Relaxed surfaces of Ag3Sb (Pmmn)

Miller indices refer to the conventional cell with roughly a = 4.8 Å, b = 6.0 Å, c = 5.2 Å. A slab's termination, or an adsorbate's site, needn't be the most stable one. Unless it was free, the lattice is the bulk crystal's, which may come from another functional.

A (100) slab (12 Ag and 4 Sb atoms), relaxed in r2SCAN:
16
Lattice="5.3257 0 0 0 5.9993 0 0 0 21.7101" pbc="T T F"
Sb 4.376 1.5 7.136
Ag 1.838 0.038 7.279
Ag 1.838 2.962 7.279
Ag 4.357 4.499 7.261
Sb 0.913 4.499 9.539
Ag 3.503 0.051 9.685
Ag 0.824 1.5 9.674
Ag 3.503 2.949 9.685
Ag 1.823 3.05 12.026
Ag 4.502 4.499 12.037
Ag 1.823 5.949 12.026
Sb 4.412 1.5 12.171
Ag 0.969 1.5 14.449
Ag 3.487 3.037 14.431
Ag 3.487 5.962 14.431
Sb 0.95 4.499 14.574

A (100) slab with H added as an adsorbate (24 Ag, 1 H and 8 Sb atoms), relaxed in r2SCAN with the first 16 atoms held:
33
Lattice="5.3257 5.9993 0 -5.3257 5.9993 0 0 0 21.7101" pbc="T T F"
Sb -0.95 1.5 5.886
Sb -0.95 7.499 5.886
Ag 1.838 2.962 6.029
Ag -0.969 4.499 6.011
Ag -3.487 6.037 6.029
Ag 1.838 6.037 6.029
Ag 1.838 8.961 6.029
Ag -0.969 10.499 6.011
Sb 0.913 4.499 8.289
Sb 0.913 10.499 8.289
Ag 0.824 1.5 8.424
Ag -1.823 2.949 8.435
Ag -1.823 6.05 8.435
Ag 3.503 6.05 8.435
Ag 0.824 7.499 8.424
Ag -1.823 8.948 8.435
Sb -0.922 1.5 10.765
Ag 1.782 3.02 10.817
Ag 1.871 5.937 10.846
Ag -3.544 5.979 10.817
Ag 1.871 9.061 10.846
Ag -0.832 4.477 10.882
Sb -0.92 7.499 10.91
Ag -0.832 10.521 10.882
Ag -1.89 5.969 13.192
Ag 0.89 7.499 13.223
Ag -1.89 9.029 13.192
Ag 0.838 1.5 13.344
Sb 0.99 4.554 13.321
Sb 0.99 10.444 13.321
Ag -1.844 2.971 13.391
Ag 3.482 6.028 13.391
H -0.985 1.5 14.232

A (100) slab with H added as an adsorbate (24 Ag, 1 H and 8 Sb atoms), relaxed in r2SCAN with the first 16 atoms held:
33
Lattice="5.3257 5.9993 0 -5.3257 5.9993 0 0 0 21.7101" pbc="T T F"
Sb -0.95 1.5 5.886
Sb -0.95 7.499 5.886
Ag 1.838 2.962 6.029
Ag -0.969 4.499 6.011
Ag -3.487 6.037 6.029
Ag 1.838 6.037 6.029
Ag 1.838 8.961 6.029
Ag -0.969 10.499 6.011
Sb 0.913 4.499 8.289
Sb 0.913 10.499 8.289
Ag 0.824 1.5 8.424
Ag -1.823 2.949 8.435
Ag -1.823 6.05 8.435
Ag 3.503 6.05 8.435
Ag 0.824 7.499 8.424
Ag -1.823 8.948 8.435
Ag -0.852 4.527 10.827
Ag 1.816 5.956 10.764
Sb -0.972 7.499 10.81
Ag 1.816 9.042 10.764
Ag -0.852 10.472 10.827
Ag 1.828 3.06 10.854
Ag -3.497 5.939 10.854
Sb -0.859 1.5 10.969
Ag -1.837 3.072 13.179
Ag 3.489 5.927 13.179
Ag 0.998 7.499 13.174
Ag 1.064 1.5 13.296
Sb 0.893 4.59 13.296
Sb 0.893 10.408 13.296
Ag -1.721 6.008 13.358
Ag -1.721 8.99 13.358
H -2.501 7.499 14.252

A (100) slab with H added as an adsorbate (24 Ag, 1 H and 8 Sb atoms), relaxed in r2SCAN with the first 16 atoms held:
33
Lattice="5.3257 5.9993 0 -5.3257 5.9993 0 0 0 21.7101" pbc="T T F"
Sb -0.95 1.5 5.886
Sb -0.95 7.499 5.886
Ag 1.838 2.962 6.029
Ag -0.969 4.499 6.011
Ag -3.487 6.037 6.029
Ag 1.838 6.037 6.029
Ag 1.838 8.961 6.029
Ag -0.969 10.499 6.011
Sb 0.913 4.499 8.289
Sb 0.913 10.499 8.289
Ag 0.824 1.5 8.424
Ag -1.823 2.949 8.435
Ag -1.823 6.05 8.435
Ag 3.503 6.05 8.435
Ag 0.824 7.499 8.424
Ag -1.823 8.948 8.435
Ag 1.796 3.027 10.732
Ag -0.892 4.499 10.746
Ag 1.796 5.972 10.732
Ag -3.543 5.955 10.823
Ag 1.783 9.043 10.823
Ag -0.88 10.499 10.794
Sb -0.9 1.55 10.989
Sb -0.9 7.449 10.989
Ag -1.84 3.052 13.247
Ag -1.84 5.947 13.247
Ag 3.375 5.933 13.152
Ag -1.95 9.065 13.152
Ag 0.937 1.581 13.253
Ag 0.937 7.418 13.253
Sb 0.934 10.499 13.321
Sb 0.932 4.499 14.044
H 1.154 4.499 15.751
